Relaxed structures: ZnSe0.4375Te0.5625/Cd0.0625Mg0.9375Se on CdSe(001)

Each layer is strained to the substrate's lattice, and an alloy is one quasirandom cell.

Bulk ZnSe0.4375Te0.5625, strained in its (001) plane (7 Se, 9 Te and 16 Zn atoms), relaxed in r2SCAN+rVV10:
32
Lattice="8.6479 0 0 0 8.6479 0 0 0 11.2404" pbc="T T T"
Zn 0.027 4.314 0.516
Zn 0.093 0.019 0.594
Zn 4.299 4.205 0.616
Zn 4.223 0.097 0.679
Se 2.128 0.038 2.032
Te 6.513 0.032 2.047
Te 6.518 4.292 2.047
Te 2.13 4.294 2.064
Zn 2.158 6.598 3.379
Zn 2.054 2.06 3.484
Zn 6.489 6.489 3.512
Zn 6.604 2.159 3.605
Te 4.281 2.148 4.935
Te 0.051 6.498 4.95
Te 4.273 6.506 4.95
Se 0.055 2.143 4.952
Zn 0.118 4.217 6.342
Zn 0.102 0.099 6.359
Zn 4.191 4.315 6.431
Zn 4.218 0.016 6.462
Se 2.126 0.033 7.799
Te 6.517 0.032 7.781
Se 2.124 4.292 7.802
Te 6.511 4.295 7.77
Zn 2.155 2.16 9.144
Zn 2.058 6.489 9.055
Zn 6.604 6.494 9.211
Zn 6.491 2.156 9.303
Se 0.048 2.148 10.503
Se 4.277 2.138 10.5
Se 0.054 6.505 10.518
Te 4.284 6.492 10.506

Bulk Cd0.0625Mg0.9375Se, strained in its (001) plane (Cd0.0625Mg0.9375Se), relaxed in r2SCAN+rVV10:
{"group": "C2", "cell": {"a": 12.23, "b": 12.23, "c": 11.368, "beta": 90.0}, "sites": [["Cd", "2a", 0, 0.9998, 0], ["Mg", "2a", 0, 0.5001, 0], ["Mg", "2b", 0, 0.0001, 0.5], ["Mg", "2b", 0, 0.5, 0.5], ["Mg", "4c", 0.0001, 0.2517, 0.2515], ["Mg", "4c", 0.0002, 0.7485, 0.7485], ["Mg", "4c", 0.2483, 0.4999, 0.2515], ["Mg", "4c", 0.2485, 0.5002, 0.7484], ["Mg", "4c", 0.25, 0.25, 0.0013], ["Mg", "4c", 0.25, 0.25, 0.4994], ["Se", "4c", 0.1247, 0.3752, 0.1253], ["Se", "4c", 0.1248, 0.6247, 0.8747], ["Se", "4c", 0.1248, 0.6248, 0.3766], ["Se", "4c", 0.1248, 0.3752, 0.6234], ["Se", "4c", 0.1249, 0.125, 0.3748], ["Se", "4c", 0.1251, 0.875, 0.6251], ["Se", "4c", 0.1282, 0.1281, 0.8706], ["Se", "4c", 0.1282, 0.8717, 0.1294]]}

A superlattice of the two layers (2 Cd, 22 Mg, 33 Se, 15 Te and 24 Zn atoms), relaxed in r2SCAN:
96
Lattice="8.6479 0 0 0 8.6479 0 0 0 33.9825" pbc="T T T"
Zn 0.002 4.339 0.535
Zn 0.079 0.012 0.616
Zn 4.325 4.299 0.602
Zn 4.245 0.027 0.663
Se 2.142 0.022 2.01
Te 2.139 4.312 2.035
Te 6.507 0.018 2.067
Te 6.512 4.311 2.071
Zn 2.073 2.062 3.449
Zn 2.156 6.595 3.379
Zn 6.49 6.492 3.543
Zn 6.594 2.158 3.602
Se 0.064 2.139 4.92
Te 4.274 2.146 4.932
Te 0.058 6.495 4.955
Te 4.264 6.502 4.957
Zn 0.098 0.103 6.348
Zn 0.121 4.204 6.328
Zn 4.187 4.308 6.429
Zn 4.205 0.016 6.459
Se 2.116 0.031 7.79
Te 6.512 0.029 7.768
Se 2.119 4.287 7.792
Te 6.513 4.29 7.759
Zn 2.052 6.486 9.048
Zn 2.148 2.158 9.127
Zn 6.601 6.49 9.203
Zn 6.491 2.152 9.289
Se 0.05 2.143 10.492
Se 4.266 2.132 10.48
Se 0.054 6.5 10.51
Te 4.274 6.49 10.494
Zn 0.096 0.017 11.83
Zn 4.288 4.195 11.837
Zn 0.033 4.306 11.752
Zn 4.203 0.096 11.909
Te 6.511 4.284 13.246
Se 2.121 0.039 13.29
Te 6.506 0.036 13.25
Te 2.132 4.29 13.31
Zn 2.165 6.596 14.641
Zn 6.477 6.488 14.692
Zn 2.058 2.061 14.757
Zn 6.593 2.158 14.811
Te 4.312 2.138 16.182
Se 0.015 2.183 16.179
Te 0.012 6.455 16.153
Te 4.308 6.508 16.18
Cd 8.642 0.064 17.778
Mg 0.018 4.204 17.77
Mg 4.328 0.006 17.906
Mg 4.308 4.315 17.86
Se 2.137 4.306 19.244
Se 6.513 4.306 19.209
Se 2.183 0.015 19.308
Se 6.464 0.015 19.314
Mg 6.509 6.462 20.646
Mg 2.161 2.175 20.691
Mg 6.49 2.186 20.682
Mg 2.144 6.472 20.655
Se 4.328 6.477 22.029
Se 0 2.17 22.08
Se 4.328 2.173 22.072
Se 0 6.481 22.07
Mg 4.328 8.639 23.445
Mg 0.004 4.328 23.48
Mg 4.326 4.336 23.457
Mg 0.002 8.647 23.468
Se 2.171 0 24.861
Se 6.483 0 24.859
Se 2.175 4.329 24.856
Se 6.479 4.328 24.854
Mg 2.176 2.169 26.258
Mg 6.478 2.168 26.253
Mg 2.176 6.485 26.261
Mg 6.478 6.486 26.255
Se 0 2.226 27.63
Se 0 6.429 27.624
Se 4.33 2.172 27.671
Se 4.33 6.483 27.67
Cd 0.001 0 29.084
Mg 4.329 0.004 29.057
Mg 4.337 4.329 29.087
Mg 8.641 4.332 29.109
Se 2.229 -0.001 30.524
Se 2.172 4.335 30.484
Se 6.481 4.334 30.524
Se 6.425 8.647 30.53
Mg 2.172 2.177 31.881
Mg 6.48 2.158 31.911
Mg 2.189 6.482 31.906
Mg 6.466 6.5 31.936
Se 4.312 2.15 33.305
Se 0.016 2.151 33.273
Se 0.017 6.519 33.276
Se 4.313 6.503 33.354
